Relaxed surfaces of Hf4Pt4InSb3 (P-43m)

Miller indices refer to the conventional cell with roughly a = 6.3 Å. A slab's termination, or an adsorbate's site, needn't be the most stable one. Unless it was free, the lattice is the bulk crystal's, which may come from another functional.

A (111) slab (12 Hf, 3 In, 12 Pt and 9 Sb atoms), relaxed in r2SCAN with the first 12 atoms held:
36
Lattice="9.0048 0 0 4.5024 7.7984 0 0 0 24.1905" pbc="T T F"
Hf 0 0 11.176
Hf 4.502 0 11.176
Hf 2.251 3.899 11.176
Hf 6.754 3.899 11.176
Pt 2.25 1.299 12.095
Pt 6.755 1.299 12.095
Pt 4.502 5.2 12.095
Pt 9.005 5.199 12.096
In 4.502 2.599 13.014
Sb 9.005 2.599 13.014
Sb 6.754 6.499 13.014
Sb 11.256 6.499 13.014
Hf 4.502 2.599 7.584
Hf 9.005 2.631 7.687
Hf 6.781 6.483 7.687
Hf 11.229 6.483 7.687
Pt 0 0 8.375
Pt 4.502 0.015 8.371
Pt 2.264 3.892 8.371
Pt 6.741 3.892 8.371
Sb 2.258 1.304 9.351
Sb 6.747 1.304 9.351
Sb 4.502 5.191 9.351
In 9.005 5.199 9.375
Hf 2.292 1.324 14.943
Hf 6.712 1.324 14.943
Hf 4.502 5.151 14.943
Hf 9.005 5.199 14.929
Pt 9.005 2.614 15.645
Pt 6.766 6.491 15.645
Pt 11.243 6.491 15.645
Pt 4.502 2.599 15.744
In 0 0 16.449
Sb 6.771 3.909 16.73
Sb 11.239 3.909 16.73
Sb 9.005 7.778 16.73

A (110) slab (12 Hf, 3 In, 12 Pt and 9 Sb atoms), relaxed in r2SCAN with the first 12 atoms held:
36
Lattice="6.3674 0 0 0 9.0048 0 0 0 26.2569" pbc="T T F"
Sb 0 0 12.002
Hf 3.184 0 12.002
Pt 4.775 2.25 12.002
In 0 4.502 12.002
Hf 3.184 4.502 12.002
Pt 4.775 6.755 12.002
Pt 1.592 0 14.253
Hf 0 2.251 14.254
Sb 3.184 2.251 14.254
Pt 1.592 4.502 14.255
Hf 0 6.754 14.254
Sb 3.184 6.754 14.254
In 0.007 0 7.3
Sb 0.032 4.502 7.307
Hf 3.148 4.502 7.488
Hf 3.227 0 7.556
Pt 4.675 2.3 7.68
Pt 4.675 6.704 7.68
Hf 0.006 2.271 9.693
Hf 0.006 6.734 9.693
Pt 1.616 0 9.808
Sb 3.152 2.264 9.779
Pt 1.602 4.502 9.757
Sb 3.152 6.741 9.779
In 6.311 0 16.469
Pt 4.739 2.267 16.462
Sb 6.305 4.502 16.471
Pt 4.739 6.738 16.462
Hf 3.161 0 16.58
Hf 3.151 4.502 16.584
Pt 1.496 0 18.628
Pt 1.46 4.502 18.587
Hf 6.33 2.223 18.69
Hf 6.33 6.782 18.69
Sb 3.196 2.266 18.957
Sb 3.196 6.738 18.957

A (221) slab (20 Hf, 5 In, 20 Pt and 15 Sb atoms), relaxed in r2SCAN with the first 20 atoms held:
60
Lattice="9.0048 0 0 4.5024 13.5072 0 0 0 25.6123" pbc="T T F"
Pt 2.25 3.001 11.214
Pt 6.755 3.001 11.214
In 4.502 4.502 11.745
Sb 9.005 4.502 11.745
Hf 6.754 11.256 11.745
Hf 11.256 11.256 11.745
Pt 4.502 12.758 12.275
Pt 9.005 12.757 12.277
Sb 2.251 0.75 12.806
Sb 6.754 0.75 12.806
Hf 4.502 7.504 12.806
Hf 9.005 7.504 12.806
Pt 6.755 9.004 13.337
Pt 11.255 9.004 13.337
Hf 2.251 3.752 13.867
Hf 6.754 3.752 13.867
In 4.502 10.506 13.867
Sb 9.005 10.506 13.867
Pt 4.502 5.253 14.399
Pt 9.005 5.254 14.397
Hf 6.781 12.815 7.761
Hf 11.228 12.815 7.761
Pt 4.502 0.692 8.18
Pt 9.005 0.653 8.21
Sb 2.242 2.368 8.394
Sb 6.763 2.368 8.394
Hf 4.502 8.99 8.62
Hf 9.005 9.043 8.722
Pt 6.735 10.429 9.065
Pt 11.274 10.429 9.065
Hf 2.284 5.164 9.608
Hf 6.721 5.164 9.608
Sb 4.502 11.94 9.662
In 9.005 11.952 9.679
Pt 4.502 6.697 10.033
Pt 9.005 6.687 10.085
Hf 4.502 1.539 10.68
Hf 9.005 1.536 10.673
Sb 6.739 8.189 10.679
Sb 11.271 8.189 10.679
Sb 2.256 6.727 14.855
Sb 6.749 6.727 14.855
Hf 4.502 0.041 15.023
Hf 9.005 0.062 15.032
Pt 2.269 1.523 15.339
Pt 6.735 1.523 15.339
Hf 6.715 9.799 16.068
Hf 11.294 9.799 16.068
Sb 4.502 3.035 16.159
In 9.005 3.001 16.247
Pt 9.005 11.218 16.393
Pt 4.502 11.253 16.474
Hf 9.005 5.922 17.02
Hf 4.502 5.963 17.032
Sb 6.771 12.782 17.069
Sb 11.238 12.782 17.069
Pt 6.724 7.403 17.334
Pt 11.286 7.403 17.334
In 9.005 8.82 17.892
Sb 4.502 8.891 18.108

A (100) slab (8 Hf, 2 In, 8 Pt and 6 Sb atoms), relaxed in r2SCAN with the first 10 atoms held:
24
Lattice="6.3674 0 0 0 6.3674 0 0 0 27.7347" pbc="T T F"
In 0 0 12.275
Hf 3.184 0 12.275
Hf 0 3.184 12.275
Sb 3.184 3.184 12.275
Pt 1.592 1.592 13.867
Pt 4.775 4.775 13.867
Hf 0 0 15.459
Sb 3.184 0 15.459
Sb 0 3.184 15.459
Hf 3.184 3.184 15.459
Pt 4.767 4.767 8.11
Sb 3.054 0.137 8.866
Sb 0.137 3.054 8.866
Hf 3.09 3.09 9.207
Hf 0.08 0.08 9.269
Pt 4.767 1.596 10.744
Pt 1.596 4.767 10.744
Pt 4.772 1.582 16.97
Pt 1.582 4.772 16.97
Hf 6.322 3.215 18.529
Hf 3.215 6.322 18.529
Sb 3.379 3.379 18.872
In 6.249 6.249 18.886
Pt 1.662 1.662 19.744
